Relaxed point defects in Zr8N5 (P-4m2)

Each is one defect in a periodic cell, named by the atoms that it adds and removes. Nearby atoms may have rearranged, and its site needn't be the most stable one. Unless it was free, the lattice is the bulk crystal's, which may come from another functional.

Hg in place of one Zr atom (HgN25Zr39), relaxed in PBEsol:
65
Lattice="4.5313 -9.0627 0 9.0627 4.5313 0 -4.5313 -9.0627 9.2457" pbc="T T T"
N 6.78 -6.809 0.015
N 11.352 -2.288 0.009
N 2.238 -2.243 0.008
N 9.066 0.001 0.001
N 6.817 2.276 0.015
Zr 4.529 -6.799 0.135
Zr 9.066 -6.799 0.116
Zr 4.514 -2.251 0.113
Zr 9.079 -2.284 0.114
Zr 9.062 2.274 0.137
Zr 4.521 -4.455 2.226
Zr 9.085 -4.546 2.208
Zr 9.071 -0.076 2.226
Zr 4.511 0.013 2.207
Zr 6.781 -6.789 2.35
N 9.065 -6.798 2.281
N 4.535 -6.642 2.267
N -0.002 -2.42 2.263
N 9.074 -2.311 2.284
N 4.519 -2.222 2.285
Zr 2.292 -6.826 2.353
Zr 11.347 -6.808 2.351
Zr 6.797 -2.263 2.352
Zr 2.239 -2.233 2.354
Hg 4.532 -9.06 2.807
Zr 4.529 -11.399 4.477
Zr 0.014 -6.822 4.485
Zr 9.063 -6.798 4.481
Zr 4.535 -6.718 4.477
Zr 4.516 -2.242 4.486
N 2.275 -11.33 4.609
N 6.773 -11.312 4.604
N 2.285 -6.815 4.605
N 6.788 -6.799 4.603
N 6.797 -2.261 4.611
Zr 2.267 -13.605 4.749
Zr 2.246 -4.533 4.735
Zr 6.816 -4.519 4.74
Zr 2.276 -9.075 4.769
Zr 6.789 -9.051 4.772
N 2.266 -13.6 6.948
Zr 2.274 -11.337 6.883
Zr 6.787 -11.332 6.873
N 2.269 -9.066 6.949
Zr -2.269 -6.797 6.874
Zr 2.284 -6.797 6.873
Zr 6.784 -6.786 6.872
N 2.262 -4.534 6.949
Zr 4.527 -4.517 6.945
Zr -0.001 -13.596 7.012
Zr 4.534 -13.613 7.016
N -2.267 -9.058 6.95
Zr -0.002 -9.061 7.016
Zr 4.533 -9.063 7.028
N 6.794 -9.059 6.953
Zr 2.257 -13.589 9.111
Zr 6.853 -13.6 9.106
Zr -2.32 -9.055 9.106
Zr 2.272 -9.07 9.112
Zr 6.798 -9.061 9.122
N 4.532 -4.528 9.142
N -0.003 -13.592 9.242
N 4.537 -13.604 9.244
N 2.267 -11.331 9.236
N -0.006 -9.056 9.244
